Relaxed crystal structures

Cu3VTe3Se (R3m), relaxed in HSE06:
{"group": "R3m", "cell": {"a": 8.251, "c": 10.461}, "sites": [["Cu", "9b", 0.1643, 0.8357, 0], ["V", "3a", 0, 0, 0.1656], ["Te", "9b", 0.1673, 0.8327, 0.2464], ["Se", "3a", 0, 0, 0.9444]]}

Cu3VTe3Se (R3m), relaxed in r2SCAN:
{"group": "R3m", "cell": {"a": 8.174, "c": 10.265}, "sites": [["Cu", "9b", 0.1638, 0.8362, 0], ["V", "3a", 0, 0, 0.1662], ["Te", "9b", 0.1704, 0.8296, 0.2496], ["Se", "3a", 0, 0, 0.9379]]}
